Relaxed surfaces of Zn7MgSn2Pb2O8 (P1)

Miller indices refer to the conventional cell with roughly a = 5.2 Å, b = 3.2 Å, c = 18.3 Å, alpha = 87.6°, beta = 89.7°, gamma = 89.8°. A slab's termination, or an adsorbate's site, needn't be the most stable one. Unless it was free, the lattice is the bulk crystal's, which may come from another functional.

A (001) slab (1 Mg, 8 O, 2 Pb, 2 Sn and 7 Zn atoms), relaxed in r2SCAN+rVV10 with the first 9 atoms held:
20
Lattice="3.2348 0 0 0.0202 5.1837 0 0 0 30.5858" pbc="T T F"
Sn 1.71 3.643 12.147
Zn 1.631 0.57 13.95
O 1.651 2.518 14.091
O 0.035 5.159 14.945
Zn 0.034 3.175 15.015
Zn 0.02 0.592 16.814
O 0.034 2.571 16.871
Zn 1.651 3.205 17.792
O 1.658 5.178 17.766
Pb 1.257 1.291 7.34
Pb 2.757 3.856 8.816
Sn 1.296 1.207 10.524
O 1.65 2.556 19.647
Mg 1.639 0.586 19.654
Zn 0.033 3.22 20.527
O 0.042 5.172 20.557
O 0.032 2.558 22.427
Zn 0.022 0.585 22.514
Zn 1.649 3.362 23.053
O 1.66 5.182 23.342

A (001) slab (1 Mg, 8 O, 2 Pb, 2 Sn and 7 Zn atoms), relaxed in r2SCAN+rVV10 with the first 12 atoms held:
20
Lattice="3.2348 0 0 0.0202 5.1837 0 0 0 30.8656" pbc="T T F"
Zn 0.034 3.175 11.642
O 0.035 5.159 11.572
Zn 0.02 0.592 13.44
O 0.034 2.571 13.498
Zn 1.651 3.205 14.418
O 1.658 5.178 14.393
Mg 1.637 0.602 16.26
O 1.652 2.572 16.284
Zn 0.035 3.212 17.209
O 0.04 5.179 17.165
Zn 0.014 0.58 19.042
O 0.044 2.569 19.084
Sn 0.024 0.295 7.997
Sn 1.649 2.911 8.588
Zn 1.633 0.502 10.539
O 1.649 2.543 10.709
Zn 1.661 3.226 19.995
O 1.654 5.144 19.966
Pb 1.642 1.256 22.051
Pb 0.049 4.279 23.761

A (001) slab (1 Mg, 8 O, 2 Pb, 2 Sn and 7 Zn atoms), relaxed in RPBE with the first 12 atoms held:
20
Lattice="3.3444 0 0 0.0122 5.3213 0 0 0 30.9498" pbc="T T F"
Sn 0.857 1.226 10.699
Sn 1.786 3.729 12.232
Zn 1.678 0.594 14.15
O 1.705 2.596 14.25
O 0.021 5.295 15.144
Zn 0.033 3.259 15.19
Zn 0.018 0.606 17.073
O 0.029 2.642 17.106
Zn 1.701 3.29 18.042
O 1.702 5.317 18.044
Mg 1.692 0.618 19.96
O 1.7 2.64 19.969
Pb 0.812 1.311 7.404
Pb 2.393 3.951 8.883
Zn 0.028 3.336 20.849
O 0.02 0.012 20.865
O 0.025 2.65 22.821
Zn 0.021 0.617 22.901
Zn 1.697 3.474 23.432
O 1.693 0.013 23.719

A (001) slab with H added as an adsorbate (1 H, 2 Mg, 16 O, 4 Pb, 4 Sn and 14 Zn atoms), relaxed in RPBE with the first 28 atoms held:
41
Lattice="-3.3322 5.3213 0 -3.3566 -5.3213 0 0 0 30.9498" pbc="T T F"
Pb -2.544 -4.01 6.154
Pb -2.532 1.311 6.154
Pb -4.308 -1.37 7.633
Pb -0.964 -1.37 7.633
Sn -5.832 1.226 9.449
Sn -2.487 1.226 9.449
Sn -4.915 -1.593 10.982
Sn -1.57 -1.593 10.982
Zn -5.011 0.594 12.9
Zn -1.666 0.594 12.9
O -4.984 2.596 13
O -1.639 2.596 13
Zn -3.324 -2.062 13.94
O -3.336 -0.026 13.894
Zn -3.312 3.259 13.94
O -3.323 5.295 13.894
Zn -3.339 -4.716 15.823
Zn -3.327 0.606 15.823
O -3.328 -2.68 15.856
O -3.316 2.642 15.856
Zn -5 -2.032 16.792
Zn -1.656 -2.032 16.792
O -4.999 -0.004 16.794
O -1.654 -0.004 16.794
O -5.001 -2.682 18.719
Mg -4.997 0.618 18.71
Mg -1.653 0.618 18.71
O -4.989 2.64 18.719
Zn -3.326 -2.01 19.607
Zn -3.319 3.312 19.606
O -6.663 0.013 19.666
O -3.331 0.013 19.666
Zn -3.427 -4.677 21.575
O -3.3 -2.662 21.62
Zn -3.231 0.645 21.574
O -3.347 2.66 21.62
Zn -1.657 -1.814 22.31
Zn -5.001 -2.082 22.368
O -4.995 -0.039 22.57
O -1.651 0.073 22.592
H -4.996 0.256 23.5

A (001) slab with H added as an adsorbate (1 H, 2 Mg, 16 O, 4 Pb, 4 Sn and 14 Zn atoms), relaxed in RPBE with the first 36 atoms held:
41
Lattice="-3.3322 5.3213 0 -3.3566 -5.3213 0 0 0 30.9498" pbc="T T F"
O -4.996 0.013 5.981
O -1.651 0.013 5.981
Zn -5.004 -1.847 6.268
Zn -1.659 -1.847 6.268
Zn -3.336 -4.704 6.799
Zn -3.324 0.617 6.799
O -3.331 -2.671 6.879
O -3.319 2.65 6.879
O -6.669 0.012 8.835
O -3.325 0.012 8.835
Zn -3.329 -1.986 8.851
Zn -3.316 3.336 8.851
O -5.001 -2.682 9.731
Mg -4.997 0.618 9.739
Mg -1.653 0.618 9.739
O -4.989 2.64 9.731
Zn -5 -2.032 11.658
Zn -1.656 -2.032 11.658
O -4.999 -0.004 11.656
O -1.654 -0.004 11.656
Zn -3.339 -4.716 12.627
O -3.328 -2.68 12.594
Zn -3.327 0.606 12.627
O -3.316 2.642 12.594
Zn -3.324 -2.062 14.51
Zn -3.312 3.259 14.51
O -3.336 -0.026 14.556
O -3.323 5.295 14.556
O -4.984 2.596 15.45
O -1.639 2.596 15.45
Zn -5.011 0.594 15.549
Zn -1.666 0.594 15.549
Sn -4.915 -1.593 17.468
Sn -1.57 -1.593 17.468
Sn -5.832 1.226 19.001
Sn -2.487 1.226 19.001
H -2.408 -3.081 20.714
Pb -4.199 -1.028 20.874
Pb -0.814 -0.99 20.895
Pb -2.458 1.623 22.281
Pb -2.485 -3.913 22.594

A (001) slab with OH added as an adsorbate (1 H, 2 Mg, 17 O, 4 Pb, 4 Sn and 14 Zn atoms), relaxed in RPBE with the first 36 atoms held:
42
Lattice="-3.3322 5.3213 0 -3.3566 -5.3213 0 0 0 30.9498" pbc="T T F"
O -4.996 0.013 5.981
O -1.651 0.013 5.981
Zn -5.004 -1.847 6.268
Zn -1.659 -1.847 6.268
Zn -3.336 -4.704 6.799
Zn -3.324 0.617 6.799
O -3.331 -2.671 6.879
O -3.319 2.65 6.879
O -6.669 0.012 8.835
O -3.325 0.012 8.835
Zn -3.329 -1.986 8.851
Zn -3.316 3.336 8.851
O -5.001 -2.682 9.731
Mg -4.997 0.618 9.739
Mg -1.653 0.618 9.739
O -4.989 2.64 9.731
Zn -5 -2.032 11.658
Zn -1.656 -2.032 11.658
O -4.999 -0.004 11.656
O -1.654 -0.004 11.656
Zn -3.339 -4.716 12.627
O -3.328 -2.68 12.594
Zn -3.327 0.606 12.627
O -3.316 2.642 12.594
Zn -3.324 -2.062 14.51
Zn -3.312 3.259 14.51
O -3.336 -0.026 14.556
O -3.323 5.295 14.556
O -4.984 2.596 15.45
O -1.639 2.596 15.45
Zn -5.011 0.594 15.549
Zn -1.666 0.594 15.549
Sn -4.915 -1.593 17.468
Sn -1.57 -1.593 17.468
Sn -5.832 1.226 19.001
Sn -2.487 1.226 19.001
Pb -5.025 -1.319 20.799
Pb -1.564 -1.35 20.804
Pb -3.295 -3.733 22.413
Pb -3.28 0.191 23.133
O -3.191 -1.892 24.199
H -3.934 -1.971 24.822

A (001) slab with OH added as an adsorbate (1 H, 2 Mg, 17 O, 4 Pb, 4 Sn and 14 Zn atoms), relaxed in RPBE with the first 36 atoms held:
42
Lattice="-3.3322 5.3213 0 -3.3566 -5.3213 0 0 0 30.9498" pbc="T T F"
O -4.996 0.013 5.981
O -1.651 0.013 5.981
Zn -5.004 -1.847 6.268
Zn -1.659 -1.847 6.268
Zn -3.336 -4.704 6.799
Zn -3.324 0.617 6.799
O -3.331 -2.671 6.879
O -3.319 2.65 6.879
O -6.669 0.012 8.835
O -3.325 0.012 8.835
Zn -3.329 -1.986 8.851
Zn -3.316 3.336 8.851
O -5.001 -2.682 9.731
Mg -4.997 0.618 9.739
Mg -1.653 0.618 9.739
O -4.989 2.64 9.731
Zn -5 -2.032 11.658
Zn -1.656 -2.032 11.658
O -4.999 -0.004 11.656
O -1.654 -0.004 11.656
Zn -3.339 -4.716 12.627
O -3.328 -2.68 12.594
Zn -3.327 0.606 12.627
O -3.316 2.642 12.594
Zn -3.324 -2.062 14.51
Zn -3.312 3.259 14.51
O -3.336 -0.026 14.556
O -3.323 5.295 14.556
O -4.984 2.596 15.45
O -1.639 2.596 15.45
Zn -5.011 0.594 15.549
Zn -1.666 0.594 15.549
Sn -4.915 -1.593 17.468
Sn -1.57 -1.593 17.468
Sn -5.832 1.226 19.001
Sn -2.487 1.226 19.001
Pb -1.487 -1.482 20.896
Pb -4.847 -1.369 20.908
Pb -3.012 -4.071 22.481
Pb -3.015 1.225 22.47
O -4.73 1.362 24.252
H -4.765 0.593 24.848

A (001) slab (2 Mg, 16 O, 4 Pb, 4 Sn and 14 Zn atoms), relaxed in RPBE with the first 36 atoms held:
40
Lattice="-3.3322 5.3213 0 -3.3566 -5.3213 0 0 0 30.9498" pbc="T T F"
O -4.996 0.013 5.981
O -1.651 0.013 5.981
Zn -5.004 -1.847 6.268
Zn -1.659 -1.847 6.268
Zn -3.336 -4.704 6.799
Zn -3.324 0.617 6.799
O -3.331 -2.671 6.879
O -3.319 2.65 6.879
O -6.669 0.012 8.835
O -3.325 0.012 8.835
Zn -3.329 -1.986 8.851
Zn -3.316 3.336 8.851
O -5.001 -2.682 9.731
Mg -4.997 0.618 9.739
Mg -1.653 0.618 9.739
O -4.989 2.64 9.731
Zn -5 -2.032 11.658
Zn -1.656 -2.032 11.658
O -4.999 -0.004 11.656
O -1.654 -0.004 11.656
Zn -3.339 -4.716 12.627
O -3.328 -2.68 12.594
Zn -3.327 0.606 12.627
O -3.316 2.642 12.594
Zn -3.324 -2.062 14.51
Zn -3.312 3.259 14.51
O -3.336 -0.026 14.556
O -3.323 5.295 14.556
O -4.984 2.596 15.45
O -1.639 2.596 15.45
Zn -5.011 0.594 15.549
Zn -1.666 0.594 15.549
Sn -4.915 -1.593 17.468
Sn -1.57 -1.593 17.468
Sn -5.832 1.226 19.001
Sn -2.487 1.226 19.001
Pb -4.365 -1.288 20.825
Pb -1.02 -1.285 20.827
Pb -2.611 -3.948 22.267
Pb -2.594 1.381 22.274
